Relaxed structures from a DFT study of these cases:
- N on O's site with added H near the interface of amorphous HfO2 on amorphous In3GaZn2O8
- N on O's site near the interface of amorphous HfO2 on amorphous In3GaZn2O8

They can include metastable forms and reference structures, such as a clean host or a free molecule. Learned potentials proposed many of the starting structures, and made any amorphous part.

A periodic cell (Ga10HHf40In30NO159Zn20, charge +3, net moment 1 μB), relaxed in r2SCAN:
261
Lattice="11 0 0 0 11 0 0 0 26.6804" pbc="T T T"
In 1.715 9.245 0.225
O 4.316 5.764 0.353
O 5.016 0.064 0.543
Ga 0.841 4.078 0.726
O 3.455 8.271 0.753
In 9.633 1.835 0.925
O 10.526 5.392 0.934
Zn 4.945 1.904 1.135
O 0.427 7.761 1.111
O 6.985 5.353 1.416
Zn 6.912 7.426 1.425
O 7.404 9.629 1.463
O 8.87 7.337 1.646
In 9.588 9.402 1.768
O 0.568 2.616 1.896
In 4.843 9.509 1.918
O 0.67 10.195 1.878
Zn 7.168 0.502 2
In 1.848 0.935 1.959
O 1.928 4.989 2.061
In 3.645 6.529 2.131
Zn 5.861 4.143 2.338
In 8.853 5.248 2.309
Ga 0.717 6.429 2.38
O 9.184 0.422 2.467
O 6.401 2.321 2.475
O 3.524 2.108 2.564
O 9.112 3.194 2.76
O 5.383 7.63 2.792
O 3.097 10.396 2.958
Zn 3.006 3.807 3.312
O 2.08 7.299 3.326
O 5.782 10.8 3.427
O 4.585 5.005 3.474
O 10.544 5.815 3.676
In 1.499 9.224 3.661
Zn 4.171 0.756 3.889
Zn 7.687 2.378 3.921
In 10.973 3.467 3.875
O 10.241 9.082 3.877
O 0.68 1.245 4.117
O 7.931 5.601 4.264
In 9.932 0.127 4.452
In 5.782 6.54 4.64
In 9.273 7.345 4.626
O 7.318 8.03 4.915
O 8 0.64 5.004
O 1.894 3.631 4.951
In 6.662 9.89 5.053
O 7.133 3.132 5.661
O 9.916 3.611 5.657
O 3.827 6.809 5.651
O 1.792 9.294 5.721
O 3.494 1.161 5.781
Ga 8.214 4.626 5.839
O 4.631 9.568 5.886
In 1.383 1.54 6.019
H 3.882 1.992 6.117
In 2.629 5.2 6.211
O 6.347 5.563 6.421
Ga 3.263 8.386 6.415
O 10.664 0.161 6.476
O 9.865 7.946 6.534
In 7.635 1.456 6.944
Zn 5.627 3.735 6.911
Zn 0.266 9.223 6.89
Ga 4.824 0.012 7.013
O 6.807 10.434 7.154
O 5.536 1.699 7.284
O 1.027 5.475 7.435
O 3.852 4.176 7.489
O 8.842 5.266 7.481
In 10.621 3.967 7.689
O 0.996 2.184 7.95
Ga 9.142 7.03 7.916
O 9.115 2.335 8.076
Zn 6.168 6.404 8.059
O 2.76 8.018 8.163
In 10.387 0.623 8.574
O 7.554 7.646 8.701
N 4.056 10.531 8.679
O 0.487 9.78 8.773
O 6.283 3.806 8.921
Zn 1.467 6.676 8.916
In 7.172 9.787 9.101
O 10.418 7.028 9.263
Zn 5.647 1.793 9.35
Zn 2.051 2.033 9.544
O 7.359 1.016 9.603
In 4.281 4.475 9.563
O 5.036 10.713 9.583
In 8.14 3.493 9.721
In 2.395 9.603 9.665
O 9.142 10.056 9.697
O 10.156 4.257 9.806
O 5.298 6.413 9.772
O 3.955 2.438 9.889
O 2.641 5.683 10.233
Ga 10.478 8.796 10.26
O 10.47 1.259 10.528
O 2.258 0.442 10.711
O 1.274 8.041 10.72
Ga 9.851 5.945 10.783
In 7.04 7.094 10.969
O 6.511 9.107 10.991
O 8.057 5.293 11.115
In 3.813 7.154 11.172
In 8.583 0.623 11.277
O 1.659 2.982 11.255
O 9.153 7.707 11.32
O 3.591 9.151 11.482
O 8.477 2.732 11.702
In 10.61 3.066 11.692
Ga 5.153 10.138 11.708
Zn 0.784 0.412 11.93
In 3.598 1.929 11.95
O 4.081 4.115 12.048
In 2.048 4.818 12.144
O 10.8 9.716 12.087
O 5.452 0.914 12.227
O 10.887 5.275 12.182
O 5.467 6.766 12.513
In 1.312 8.347 12.828
Zn 8.047 4.236 12.891
O 7.987 10.656 12.97
O 2.648 6.642 13.124
In 9.138 8.825 13.138
O 10.764 1.516 13.185
Ga 5.015 5.108 13.259
O 2.579 0.975 13.528
O 5.194 9.846 13.663
O 6.405 4.074 13.777
O 1.212 3.928 13.947
O 10.694 7.504 13.879
O 7.734 7.673 14.04
Zn 5.889 8.033 14.026
Hf 6.368 0.437 14.257
O 9.216 4.544 14.392
Hf 10.957 5.586 14.406
Zn 3.362 10.387 14.38
Hf 1.191 2.031 14.72
O 2.257 8.765 14.667
Zn 9.813 0.714 14.783
O 4.325 5.315 14.976
O 5.18 1.929 15.077
O 8.088 0.407 15.383
Hf 3.15 7.01 15.38
O 0.521 10.941 15.373
Zn 8.277 6.73 15.584
O 10.459 2.422 15.702
O 4.909 7.991 15.68
Hf 5.82 3.896 15.77
O 1.484 5.928 15.818
O 2.474 2.398 16.225
O 5.853 10.767 16.17
O 7.479 2.781 16.347
O 9.982 5.947 16.251
O 3.114 10.727 16.305
Hf 9.24 3.857 16.445
O 6.954 5.444 16.376
Hf 1.364 9.731 16.709
Hf 4.343 1.216 16.865
O 7.643 7.954 17.043
Hf 5.817 8.947 17.229
Hf 7.792 0.914 17.332
O 4.679 3.408 17.343
O 2.512 7.842 17.276
O 10.806 8.287 17.373
O 0.134 4.127 17.593
Hf 0.646 6.414 17.668
O 9.492 10.689 17.651
Hf 2.01 3.323 17.923
O 9.228 2.087 18.244
O 8.616 4.648 18.217
O 5.949 1.279 18.317
Hf 9.047 8.811 18.337
Hf 7.069 6.024 18.357
O 5.308 7.391 18.43
O 4.498 9.915 18.535
O 7.233 10.038 18.523
O 1.292 10.671 18.484
O 3.361 1.89 18.678
O 2.189 5.19 18.712
O 0.884 2.139 19.121
Hf 10.479 0.569 19.24
Hf 10.046 3.684 19.44
O 5.983 4.821 19.366
Hf 3.612 8.156 19.392
Hf 5.239 3.005 19.451
O 10.677 5.88 19.503
O 8.342 7.193 19.488
O 1.493 7.722 19.733
O 10.011 9.49 19.997
Hf 2.504 0.675 20.097
Hf 5.907 10.716 20.052
O 6.821 2.423 20.512
Hf 1.529 5.782 20.644
O 4.515 1.042 20.735
O 9.818 1.948 20.707
O 8.713 4.505 20.741
O 3.625 6.582 20.665
O 2.72 9.71 20.743
O 5.087 9.045 20.921
O 0.635 0.188 21.007
O 0.489 3.994 21.032
O 4.284 3.69 21.146
Hf 9.293 6.352 21.14
Hf 0.706 9.075 21.19
O 7.344 10.668 21.395
O 2.299 1.927 21.72
O 0.103 6.979 21.882
Hf 7.487 3.472 21.993
Hf 0.316 2.147 22.076
O 8.017 7.605 22.094
Hf 4.397 5.487 22.219
O 6.409 5.191 22.401
O 2.26 5.625 22.54
Hf 3.902 9.136 22.597
Hf 4.146 2.149 22.655
Hf 8.206 9.516 22.659
O 1.959 8.559 22.825
O 10.218 9.403 22.791
O 4.2 0.03 23.128
O 8.858 5.37 23.095
O 6.19 2.35 23.273
O 8.892 2.601 23.283
O 4.792 7.371 23.296
O 4.041 4.049 23.636
O 0.611 0.667 23.723
O 0.434 3.249 23.812
Hf 7.256 6.571 23.804
Hf 1.346 6.857 23.816
O 7.277 8.628 24.271
O 8.605 10.899 24.273
Hf 9.72 4.194 24.536
O 3.212 1.836 24.57
Hf 7.521 1.692 24.675
Hf 10.513 10.247 24.674
O 6.13 0.172 24.948
O 10.929 5.899 24.911
O 3.706 9.204 24.886
O 5.745 5.791 25.016
O 2.792 6.296 25.064
O 0.571 8.493 25.23
Hf 4.12 0.123 25.267
Hf 1.174 1.898 25.257
O 8.051 3.48 25.517
O 8.398 6.251 25.521
Hf 3.86 4.332 25.602
Hf 4.468 7.381 25.588
Hf 7.294 9.848 26.038
O 10.829 0.575 26.192
O 10.607 3.135 26.196
O 9.297 9.13 26.225
O 2.183 3.501 26.299
Zn 6.785 4.698 26.291
Hf 10.042 7.104 26.343
O 5.269 3.195 26.449
O 2.367 0.318 26.523
O 6.01 8.307 26.566
O 7.91 0.942 26.676

A periodic cell (Ga10HHf40In30NO159Zn20, charge +1, net moment 1 μB), relaxed in r2SCAN:
261
Lattice="11 0 0 0 11 0 0 0 26.6804" pbc="T T T"
O 7.923 0.971 -0.001
In 1.729 9.247 0.239
O 4.364 5.747 0.331
O 5.052 0.038 0.522
Ga 0.86 4.084 0.745
O 3.479 8.276 0.729
In 9.654 1.837 0.95
O 10.534 5.4 0.916
Zn 5.106 1.911 1.034
O 0.402 7.807 1.13
O 7.026 5.301 1.432
Zn 6.925 7.397 1.423
O 7.441 9.645 1.462
O 8.869 7.333 1.597
In 9.633 9.386 1.78
In 1.937 0.958 1.915
O 0.629 2.617 1.949
In 4.879 9.513 1.938
O 0.731 10.233 1.894
O 1.958 5.084 1.968
In 3.672 6.538 2.102
Zn 7.242 0.442 2.191
In 8.908 5.25 2.34
O 3.593 2.201 2.377
Ga 0.738 6.476 2.404
O 9.251 0.405 2.473
O 6.392 2.28 2.544
Zn 5.939 4.141 2.464
O 9.167 3.185 2.767
O 5.4 7.625 2.759
O 3.16 10.464 2.963
Zn 3.022 3.855 3.21
O 2.12 7.367 3.299
O 4.609 5.045 3.471
O 5.832 10.714 3.494
Zn 4.361 0.925 3.704
O 10.535 5.908 3.67
In 1.548 9.286 3.685
O 10.275 9.085 3.878
Zn 7.762 2.436 3.96
In 0.037 3.365 4.004
O 7.906 5.618 4.237
O 0.687 1.249 4.342
In 9.915 0.109 4.505
In 9.246 7.37 4.644
In 5.778 6.594 4.657
O 1.94 3.898 4.788
O 7.99 0.702 4.945
O 7.295 8.101 4.866
In 6.646 9.952 5.282
O 3.579 1.431 5.438
H 3.594 2.386 5.614
O 9.829 3.665 5.644
O 7.074 3.115 5.677
O 3.83 6.947 5.665
O 1.812 9.384 5.764
Ga 8.124 4.657 5.851
In 2.604 5.301 6.192
O 4.698 9.759 6.216
In 1.427 0.996 6.285
O 6.332 5.548 6.368
O 9.894 7.88 6.543
Ga 3.324 8.501 6.502
O 10.517 10.986 6.548
Zn 5.573 3.667 6.894
Ga 4.325 0.381 7.009
In 7.63 1.432 6.959
Zn 0.263 9.141 6.989
O 7.375 10.366 7.202
O 5.563 1.622 7.41
O 3.813 4.181 7.422
O 8.812 5.277 7.474
O 1.017 5.515 7.461
In 10.584 3.962 7.683
N 2.672 0.182 7.831
Ga 9.133 7.021 7.941
O 0.84 2.221 7.952
O 9.077 2.33 8.08
Zn 6.334 6.096 8.181
O 2.799 8.098 8.225
In 10.244 0.552 8.603
O 6.308 4.101 8.808
O 7.535 7.553 8.75
O 0.426 9.731 8.867
Zn 1.448 6.718 8.962
In 7.004 9.658 9.096
O 10.404 7.005 9.287
Zn 5.42 1.353 9.465
Zn 2.012 1.98 9.457
In 4.266 4.457 9.51
In 2.56 9.751 9.568
O 4.993 10.411 9.559
O 7.286 1.254 9.702
In 8.011 3.377 9.752
O 10.046 4.229 9.812
O 5.237 6.431 9.813
O 9.003 10.039 9.754
O 3.925 2.436 9.857
O 2.62 5.635 10.217
Ga 10.464 8.783 10.269
O 10.408 1.204 10.544
O 2.278 0.457 10.743
O 1.334 8.025 10.701
Ga 9.79 5.899 10.783
In 6.984 7.049 11.01
In 3.736 7.176 11.126
O 1.616 2.958 11.207
O 7.992 5.255 11.159
O 6.62 9.074 11.165
In 8.49 0.584 11.273
O 9.152 7.657 11.331
Ga 5.141 10.131 11.55
In 10.568 3.034 11.639
O 3.541 9.159 11.551
O 8.465 2.702 11.785
Zn 0.739 0.381 11.881
In 3.553 1.921 11.94
O 4.032 4.068 12.084
In 2.009 4.79 12.111
O 10.787 9.682 12.076
O 5.424 0.896 12.202
O 10.855 5.245 12.185
O 5.377 6.754 12.538
In 1.319 8.338 12.795
Zn 8.028 4.225 12.914
O 8.035 10.685 13.045
In 9.108 8.794 13.108
O 10.789 1.502 13.176
O 2.586 6.597 13.163
Ga 4.958 5.096 13.265
O 2.585 0.99 13.561
O 5.187 9.86 13.659
O 6.375 4.095 13.797
O 10.69 7.503 13.88
O 1.208 3.924 13.956
Zn 5.854 8.052 13.979
O 7.703 7.676 14.054
Hf 6.347 0.421 14.226
Zn 3.367 10.369 14.339
O 9.187 4.588 14.417
Hf 10.959 5.59 14.391
Zn 9.77 0.717 14.715
Hf 1.172 2.03 14.704
O 2.233 8.767 14.668
O 4.297 5.299 15.002
O 5.185 1.932 15.089
O 8.063 0.435 15.405
Hf 3.134 6.999 15.358
O 0.478 10.943 15.385
Zn 8.272 6.715 15.569
O 10.425 2.427 15.683
O 4.894 7.982 15.671
Hf 5.806 3.901 15.775
O 1.477 5.922 15.83
O 2.456 2.383 16.23
O 5.837 10.762 16.172
O 9.987 5.957 16.263
O 3.104 10.723 16.288
O 7.471 2.808 16.381
Hf 9.242 3.867 16.441
O 6.938 5.454 16.386
Hf 1.355 9.74 16.679
Hf 4.331 1.206 16.849
O 7.642 7.953 17.043
Hf 5.813 8.941 17.203
Hf 7.787 0.927 17.331
O 4.647 3.415 17.35
O 2.507 7.834 17.286
O 10.801 8.294 17.376
O 0.137 4.122 17.596
Hf 0.642 6.421 17.661
O 9.484 10.694 17.662
Hf 2.021 3.325 17.917
O 8.62 4.655 18.225
O 5.939 1.28 18.314
O 9.235 2.089 18.255
Hf 9.042 8.816 18.334
Hf 7.07 6.028 18.353
O 5.304 7.393 18.426
O 4.491 9.911 18.524
O 7.226 10.037 18.521
O 1.289 10.675 18.477
O 3.358 1.883 18.676
O 2.187 5.193 18.718
O 0.89 2.144 19.127
Hf 10.483 0.571 19.235
Hf 5.237 3.003 19.439
Hf 10.052 3.686 19.437
O 5.978 4.823 19.357
Hf 3.598 8.155 19.358
O 10.679 5.881 19.508
O 8.343 7.198 19.491
O 1.484 7.726 19.738
O 10.012 9.491 20
Hf 5.907 10.71 20.039
Hf 2.503 0.673 20.089
O 6.827 2.435 20.503
Hf 1.53 5.787 20.641
O 4.52 1.045 20.727
O 9.823 1.95 20.714
O 8.723 4.509 20.745
O 3.625 6.592 20.655
O 2.723 9.709 20.733
O 5.095 9.047 20.911
O 0.639 0.189 21.008
O 0.494 3.998 21.04
O 4.282 3.694 21.134
Hf 9.299 6.359 21.138
Hf 0.706 9.079 21.191
O 7.34 10.673 21.39
O 2.304 1.926 21.716
O 0.106 6.987 21.887
Hf 7.495 3.475 21.989
Hf 0.323 2.15 22.076
O 8.034 7.625 22.094
Hf 4.407 5.496 22.201
O 6.422 5.201 22.382
O 2.269 5.639 22.536
Hf 4.156 2.153 22.642
Hf 3.913 9.135 22.581
Hf 8.209 9.538 22.669
O 1.968 8.566 22.822
O 10.223 9.412 22.799
O 4.211 0.032 23.111
O 8.872 5.38 23.096
O 6.196 2.362 23.263
O 8.898 2.616 23.289
O 4.807 7.369 23.275
O 4.043 4.061 23.618
O 0.614 0.675 23.724
O 0.446 3.253 23.816
Hf 7.27 6.588 23.794
Hf 1.361 6.868 23.822
O 7.276 8.649 24.27
O 8.617 10.926 24.275
Hf 9.738 4.206 24.54
O 3.224 1.838 24.551
Hf 7.524 1.721 24.694
Hf 10.517 10.255 24.686
O 6.145 0.191 24.936
O 10.943 5.908 24.909
O 3.746 9.201 24.86
O 5.769 5.798 24.996
O 2.813 6.305 25.06
Hf 4.139 0.122 25.247
O 0.592 8.503 25.234
Hf 1.19 1.901 25.258
O 8.083 3.508 25.523
O 8.405 6.274 25.506
Hf 3.883 4.323 25.587
Hf 4.499 7.384 25.578
Hf 7.302 9.881 26.066
O 10.854 0.577 26.203
O 10.635 3.132 26.214
O 9.306 9.147 26.216
O 5.342 3.155 26.303
O 2.206 3.497 26.301
Zn 6.795 4.713 26.298
Hf 10.04 7.108 26.351
O 2.393 0.31 26.493
O 6.039 8.303 26.568

A periodic cell (Ga10HHf40In30NO159Zn20, charge +1, net moment 1 μB), relaxed in r2SCAN:
261
Lattice="11 0 0 0 11 0 0 0 26.6804" pbc="T T T"
O 7.901 0.955 0.021
In 1.732 9.254 0.221
O 4.328 5.726 0.338
O 5.036 0.004 0.542
Ga 0.858 4.071 0.748
O 3.452 8.251 0.771
In 9.638 1.821 0.945
O 10.539 5.395 0.927
Zn 5.059 1.883 1.032
O 0.413 7.793 1.143
O 6.974 5.303 1.444
Zn 6.919 7.42 1.447
O 7.458 9.614 1.47
O 8.872 7.326 1.65
In 9.642 9.387 1.796
O 0.57 2.619 1.932
O 0.731 10.216 1.889
In 1.892 0.96 1.999
In 4.837 9.496 1.977
O 1.941 5.014 2.052
In 3.653 6.485 2.123
Zn 7.24 0.412 2.187
In 8.867 5.238 2.31
O 3.553 2.194 2.365
Ga 0.725 6.439 2.398
O 9.26 0.394 2.497
Zn 5.903 4.104 2.456
O 6.336 2.24 2.565
O 9.097 3.177 2.747
O 5.374 7.594 2.781
O 3.142 10.443 3.027
Zn 3.021 3.776 3.35
O 2.099 7.303 3.355
O 4.579 5.003 3.498
O 5.846 10.677 3.499
Zn 4.416 0.965 3.721
O 10.532 5.834 3.668
In 1.557 9.231 3.655
In 10.95 3.436 3.938
O 10.344 9.079 3.915
Zn 7.725 2.38 3.963
O 7.905 5.597 4.229
O 0.728 1.311 4.255
In 9.998 0.143 4.541
In 5.804 6.55 4.646
In 9.257 7.345 4.617
O 1.864 3.775 4.936
O 7.311 8.073 4.858
O 8.043 0.673 4.958
In 6.695 9.935 5.287
O 3.739 1.546 5.379
O 7.086 3.06 5.685
O 9.828 3.675 5.652
O 3.867 6.878 5.734
Ga 8.094 4.623 5.843
O 1.91 9.192 5.875
In 1.727 1.708 6.076
H 2.035 10.112 6.212
In 2.636 5.247 6.272
O 6.305 5.466 6.344
O 4.756 9.72 6.266
O 10.683 0.038 6.525
O 9.894 7.871 6.517
Ga 3.558 8.376 6.699
Ga 4.329 0.478 6.794
Zn 5.508 3.551 6.851
In 7.684 1.402 6.987
Zn 0.134 9.19 7.039
O 7.454 10.329 7.197
O 5.621 1.565 7.442
O 3.815 4.147 7.514
O 8.777 5.314 7.452
O 1.012 5.587 7.459
N 2.634 0.224 7.572
In 10.552 4.038 7.693
O 0.933 2.377 7.922
Ga 9.103 7.062 7.931
O 9.133 2.33 8.091
Zn 6.441 6.01 8.156
O 3.017 8.082 8.44
In 10.429 0.616 8.549
O 7.518 7.579 8.73
O 6.362 4.038 8.792
O 0.538 9.717 8.883
Zn 1.386 6.689 9.029
In 7.054 9.707 9.112
O 10.369 7.028 9.267
Zn 5.435 1.325 9.446
In 2.672 9.972 9.436
Zn 2.033 2.161 9.483
In 4.364 4.436 9.575
O 4.937 10.408 9.579
O 7.311 1.165 9.697
O 9.098 10.043 9.721
In 8.044 3.343 9.765
O 10.053 4.261 9.812
O 5.324 6.387 9.757
O 3.972 2.435 9.884
O 2.676 5.628 10.188
Ga 10.514 8.789 10.284
O 10.48 1.257 10.503
O 2.277 0.555 10.688
In 3.743 7.348 10.709
Ga 9.784 5.929 10.796
O 1.275 7.869 10.753
In 6.982 7.067 11.045
O 6.583 9.087 11.127
In 8.595 0.569 11.249
O 1.641 3.03 11.226
O 7.991 5.269 11.162
O 9.145 7.681 11.333
O 3.465 9.189 11.531
Ga 5.107 10.138 11.57
In 10.6 3.072 11.678
O 8.493 2.696 11.775
Zn 0.781 0.394 11.877
In 3.57 1.957 11.963
O 4.05 4.093 12.073
In 2.042 4.87 12.102
O 10.828 9.695 12.063
O 5.42 0.906 12.205
O 10.861 5.267 12.181
O 5.23 6.828 12.452
In 1.347 8.337 12.804
Zn 8.076 4.245 12.915
O 8.047 10.679 13.01
In 9.116 8.799 13.118
O 10.779 1.494 13.161
Ga 4.971 5.163 13.221
O 2.29 6.503 13.423
O 2.562 0.975 13.531
O 5.169 9.864 13.636
O 6.396 4.167 13.752
O 1.194 3.9 13.935
O 10.666 7.561 13.924
Zn 5.802 8.039 13.948
O 7.656 7.641 13.978
Hf 6.35 0.42 14.204
O 9.251 4.621 14.398
Hf 0.047 5.642 14.395
Zn 3.36 10.377 14.355
Zn 9.768 0.715 14.712
Hf 1.163 2.035 14.701
O 2.24 8.778 14.702
O 5.198 1.947 15.046
O 4.321 5.32 14.973
O 8.059 0.413 15.388
Hf 3.107 6.971 15.387
O 0.47 10.944 15.379
Zn 8.284 6.728 15.518
O 10.418 2.421 15.686
Hf 5.827 3.914 15.727
O 4.875 7.988 15.656
O 1.503 5.847 15.94
O 2.458 2.413 16.215
O 5.819 10.772 16.151
O 7.492 2.808 16.336
O 10.004 5.983 16.26
O 3.092 10.761 16.296
Hf 9.252 3.897 16.414
O 6.969 5.452 16.358
Hf 1.353 9.745 16.668
Hf 4.336 1.245 16.825
O 7.634 7.957 17.014
Hf 5.797 8.943 17.182
Hf 7.783 0.934 17.313
O 4.694 3.416 17.317
O 2.498 7.844 17.314
O 10.794 8.308 17.378
O 0.099 4.112 17.615
Hf 0.619 6.437 17.697
O 9.475 10.694 17.65
Hf 1.98 3.33 17.91
O 8.603 4.646 18.217
O 5.935 1.285 18.301
O 9.207 2.073 18.279
Hf 7.064 6.028 18.329
Hf 9.024 8.82 18.318
O 5.293 7.39 18.406
O 4.482 9.9 18.525
O 7.213 10.037 18.504
O 1.28 10.675 18.475
O 3.352 1.912 18.666
O 2.17 5.172 18.748
O 0.874 2.133 19.127
Hf 10.466 0.562 19.237
O 5.968 4.833 19.348
Hf 3.58 8.145 19.341
Hf 5.232 3.013 19.424
Hf 10.018 3.674 19.442
O 10.654 5.868 19.523
O 8.329 7.197 19.479
O 1.455 7.709 19.736
O 9.997 9.487 19.992
Hf 5.895 10.702 20.028
Hf 2.495 0.668 20.065
O 6.808 2.439 20.507
O 4.506 1.032 20.718
O 9.81 1.937 20.727
Hf 1.508 5.772 20.653
O 3.607 6.597 20.662
O 2.709 9.695 20.721
O 8.699 4.507 20.755
O 5.089 9.045 20.916
O 0.635 0.18 21.005
O 0.474 3.985 21.046
O 4.28 3.689 21.133
Hf 9.274 6.358 21.138
Hf 0.691 9.072 21.184
O 7.329 10.668 21.384
O 2.298 1.917 21.705
O 0.082 6.979 21.896
Hf 7.471 3.471 21.998
Hf 0.321 2.138 22.072
O 8.008 7.621 22.099
Hf 4.392 5.49 22.196
O 6.404 5.2 22.396
O 2.255 5.63 22.543
Hf 4.142 2.141 22.636
Hf 3.898 9.124 22.571
Hf 8.187 9.536 22.67
O 1.949 8.56 22.819
O 10.199 9.412 22.797
O 4.196 0.015 23.122
O 8.852 5.38 23.113
O 6.178 2.35 23.273
O 8.868 2.612 23.304
O 4.786 7.368 23.29
O 4.03 4.051 23.613
O 0.606 0.662 23.731
O 0.43 3.237 23.815
Hf 7.255 6.585 23.808
Hf 1.346 6.863 23.82
O 7.262 8.645 24.281
O 8.594 10.921 24.287
Hf 9.728 4.189 24.54
O 3.212 1.833 24.553
Hf 7.499 1.718 24.709
Hf 10.498 10.248 24.684
O 10.924 5.905 24.911
O 3.703 9.191 24.894
O 6.124 0.183 24.957
O 5.75 5.79 25.009
O 2.793 6.297 25.064
O 0.575 8.495 25.24
Hf 4.118 0.112 25.258
Hf 1.178 1.888 25.268
O 8.072 3.501 25.544
O 8.388 6.285 25.535
Hf 3.873 4.305 25.581
Hf 4.474 7.373 25.596
Hf 7.286 9.865 26.075
O 10.834 0.564 26.204
O 10.621 3.125 26.209
O 9.297 9.133 26.227
O 5.33 3.137 26.311
O 2.19 3.501 26.294
Zn 6.78 4.709 26.305
Hf 10.04 7.106 26.352
O 2.38 0.321 26.514
O 6.019 8.292 26.582
